Relaxed surfaces of OHfZr (Cmmm)

Miller indices refer to the conventional cell with roughly a = 7.5 Å, b = 7.7 Å, c = 3.2 Å. A slab's termination, or an adsorbate's site, needn't be the most stable one. Unless it was free, the lattice is the bulk crystal's, which may come from another functional.

A (021) slab (20 Hf, 20 O and 20 Zr atoms), relaxed in r2SCAN:
60
Lattice="6.2898 0 0 -2.6895 12.0533 0 0 0 27.4504" pbc="T T F"
O -0.028 0.416 7.876
O 4.764 3.961 8.555
O 0.271 10.009 8.603
Hf -0.867 11.935 8.609
Hf 3.732 5.907 8.717
Zr 2.756 2.951 8.775
Zr -1.714 8.935 8.777
Zr 2.321 11.141 8.927
Hf -0.417 2.121 8.981
Zr 0.519 5.102 9.016
Hf 1.428 8.114 9.085
O 1.563 1.506 10.011
O 3.422 7.554 10.057
Hf 3.694 0.971 11.016
Zr 4.533 4.003 11.098
Hf -0.811 6.996 11.072
Zr 0.037 10.029 11.095
O 2.05 11.094 11.23
O 0.27 5.088 11.267
Zr 2.298 6.156 11.427
Zr 0.483 0.122 11.451
Hf 1.332 3.165 11.466
Hf 3.139 9.205 11.486
O 3.381 2.597 12.497
O -1.105 8.644 12.51
Hf 5.411 2.07 13.509
Hf 0.924 8.096 13.527
Zr -0.011 5.1 13.552
Zr 1.79 11.131 13.552
O 0.21 0.156 13.725
O 2.01 6.183 13.725
Zr 2.23 1.234 13.898
Hf 3.095 4.27 13.923
Zr 4.03 7.265 13.898
Hf -1.392 10.295 13.941
O 5.124 3.722 14.941
O 0.639 9.768 14.953
Zr 6.226 0.19 15.999
Hf 0.88 3.161 15.965
Zr 1.722 6.21 16.023
Hf 2.687 9.201 15.985
O 1.969 1.271 16.22
O 3.749 7.277 16.183
Zr 3.983 2.337 16.355
Hf 4.83 5.37 16.378
Zr -0.514 8.362 16.352
Hf 0.325 11.395 16.435
O 0.597 4.811 17.393
O 2.457 10.86 17.439
Hf 2.591 4.252 18.366
Zr 3.501 7.264 18.435
Zr 1.698 1.225 18.523
Hf -1.853 10.244 18.469
Zr -0.557 3.431 18.673
Hf 0.287 6.458 18.734
Zr 1.263 9.415 18.675
Hf 4.886 0.431 18.841
O 3.748 2.356 18.847
O -0.744 8.405 18.896
O -2.242 11.949 19.574

A (021) slab (10 Hf, 10 O and 10 Zr atoms), relaxed in r2SCAN with the first 12 atoms held:
30
Lattice="6.2898 0 0 -1.8001 6.0266 0 0 0 26.3933" pbc="T T F"
O 4.588 1.268 11.423
Zr 1.538 3.54 12.48
Hf 2.791 0.632 12.668
Hf 4.683 3.171 12.668
O -0.308 4.915 12.668
Zr 5.936 0.263 12.856
O 2.886 2.536 13.913
Zr -0.164 4.808 14.97
O 6.08 0.156 15.158
Hf 1.089 1.9 15.158
Hf 2.981 4.439 15.158
Zr 4.235 1.531 15.346
O 3.193 2.307 7.428
Zr 4.97 0.983 7.57
Hf 1.82 0.634 7.812
Hf 4.403 4.101 7.812
Zr 1.254 3.751 7.929
O -1.761 5.998 8.956
Zr 3.224 2.284 9.981
Hf 0.078 1.907 10.15
Hf 2.685 5.406 10.15
O 1.387 3.652 10.177
Zr -0.436 5.01 10.397
O 1.134 3.841 16.396
Zr 6.264 0.019 17.513
Hf -0.591 3.169 17.638
Hf 1.284 5.686 17.638
Zr 2.568 2.773 17.651
O 4.388 1.417 17.804
O -0.421 4.999 18.618

A (110) slab (12 Hf, 12 O and 12 Zr atoms), relaxed in r2SCAN:
36
Lattice="5.3719 0 0 0 6.5433 0 0 0 31.112" pbc="T T F"
O 5.239 0 7.447
Hf 4.238 1.548 8.28
Hf 4.238 4.996 8.28
Zr 1.489 0 8.918
Zr 1.344 3.272 9.222
O 2.827 1.65 9.969
O 2.827 4.893 9.969
Zr 4.137 0 10.987
Zr 4.054 3.272 11.05
Hf 1.446 1.633 11.808
Hf 1.446 4.91 11.808
O 0.117 0 12.805
O 0.118 3.272 12.786
Hf 4.172 1.62 13.755
Hf 4.172 4.923 13.755
Zr 1.502 0 14.583
Zr 1.493 3.272 14.586
O 2.859 1.636 15.556
O 2.859 4.907 15.556
Zr 4.224 0 16.526
Zr 4.215 3.272 16.529
Hf 1.545 1.651 17.357
Hf 1.545 4.892 17.357
O 0.228 0 18.326
O 0.229 3.272 18.307
Hf 4.271 1.638 19.304
Hf 4.271 4.905 19.304
Zr 1.663 0 20.062
Zr 1.581 3.272 20.125
O 2.89 1.621 21.143
O 2.89 4.922 21.143
Zr 4.373 0 21.89
Zr 4.228 3.272 22.194
Hf 1.479 1.724 22.832
Hf 1.479 4.819 22.832
O 0.479 3.272 23.665

A (201) slab (20 Hf, 20 O and 20 Zr atoms), relaxed in r2SCAN:
60
Lattice="6.2898 0 0 -3.2068 12.1639 0 0 0 27.3372" pbc="T T F"
O 4.958 1.455 7.793
Zr 3.025 1.027 8.511
O 0.197 5.105 8.581
Zr 1.296 7.1 8.613
O -1.413 11.239 8.624
Hf 2.17 4.098 8.777
Hf 0.528 10.178 8.815
Hf 6.05 0.178 8.934
Zr 5.322 3.218 8.921
Hf 4.445 6.24 9.025
Zr 3.671 9.259 9.046
O 3.291 2.649 9.971
O 1.637 8.748 10.001
Zr 1.176 2.109 10.977
Zr -0.427 8.194 11.034
Hf 0.436 5.176 11.053
Hf -1.161 11.26 11.061
O 0.047 0.163 11.192
O -1.587 6.262 11.227
Hf 4.311 1.239 11.375
Zr 3.588 4.308 11.447
Hf 2.696 7.335 11.377
Zr 1.979 10.401 11.474
O 1.506 3.768 12.447
O -0.102 9.866 12.473
Hf 0.301 0.231 13.501
Zr -0.547 3.234 13.45
Hf -1.305 6.308 13.492
Zr -2.155 9.319 13.472
O 4.588 1.311 13.669
O 2.985 7.393 13.669
Hf 2.585 2.391 13.837
Hf 0.984 8.478 13.845
Zr 1.834 5.468 13.865
Zr 0.226 11.552 13.887
O -0.218 4.92 14.865
O -1.827 11.018 14.89
Zr 3.991 4.386 15.864
Zr 2.381 10.479 15.89
Hf 4.865 1.384 15.962
Hf 3.273 7.452 15.96
O 2.84 2.46 16.146
O 1.267 8.524 16.11
Hf 0.84 3.526 16.276
Zr 0.106 6.593 16.303
Hf -0.756 9.611 16.284
Zr 1.711 0.513 16.36
O 4.332 6.038 17.336
O 2.678 12.138 17.367
Zr 2.298 5.527 18.291
Hf 1.524 8.546 18.313
Hf 3.126 2.445 18.403
Zr 0.648 11.568 18.416
Hf -0.848 4.608 18.523
Hf -2.49 10.689 18.56
O 1.092 3.547 18.713
Zr -1.616 7.686 18.724
Zr -0.139 1.596 18.827
O -0.518 9.682 18.756
O 4.218 1.168 19.544

A (111) slab (10 Hf, 10 O and 10 Zr atoms), relaxed in r2SCAN:
30
Lattice="5.3719 0 0 0.1152 6.2887 0 0 0 27.793" pbc="T T F"
Hf 1.057 2.411 7.941
Zr 1.833 5.528 7.914
O 2.722 1.187 8.278
O 0.114 4.317 8.308
Hf 4.485 0.221 9.085
Zr 3.657 3.343 9.06
Zr 1.787 1.083 10.483
Hf 0.998 4.229 10.481
O 2.755 3.109 11.152
O 5.462 6.25 11.15
Hf 4.467 1.946 11.825
Zr 3.701 5.085 11.835
Zr 1.78 2.858 13.208
Hf 1.013 6 13.209
O 5.372 1.702 13.897
O 2.744 4.846 13.897
Zr 3.591 0.546 14.585
Hf 4.474 3.693 14.584
Hf 0.905 1.458 15.968
Zr 1.786 4.608 15.958
O 2.617 0.295 16.641
O 5.397 3.442 16.643
Zr 3.585 2.322 17.31
Hf 4.489 5.464 17.312
Zr 1.715 0.061 18.733
Hf 0.887 3.183 18.708
O 2.65 2.217 19.515
O 5.373 5.376 19.485
Hf 4.315 0.993 19.852
Zr 3.654 4.165 19.879

A (130) slab (10 Hf, 10 O and 10 Zr atoms), relaxed in r2SCAN with the first 10 atoms held:
30
Lattice="3.2717 0 0 0 11.9085 0 0 0 26.4125" pbc="T T F"
O 0 4.795 11.134
Zr 0 8.877 11.465
Hf 1.636 3.296 11.644
O 1.636 1.238 12.345
Hf 1.636 11.088 13.046
Zr 0 5.507 13.225
O 0 9.589 13.557
Zr 0 1.763 13.888
Hf 1.636 8.09 14.067
O 1.636 6.032 14.768
O 1.636 3.396 7.785
Hf 1.636 1.535 8.395
O 0 11.857 8.428
Zr 0 7.751 8.548
Zr 0 4.237 8.965
Hf 1.636 10.406 9.154
O 1.636 8.375 9.95
Hf 1.636 6.316 10.735
Zr 0 0.647 10.767
Hf 1.636 3.98 15.595
Zr 0 10.123 15.73
O 0 2.422 16.053
Zr 0 6.649 16.286
Hf 1.636 0.811 16.359
O 1.636 10.632 17.233
Hf 1.636 8.581 18.084
Zr 0 2.794 18.231
Hf 1.636 5.401 18.538
O 0 7.019 18.633
Zr 0 11.296 18.606
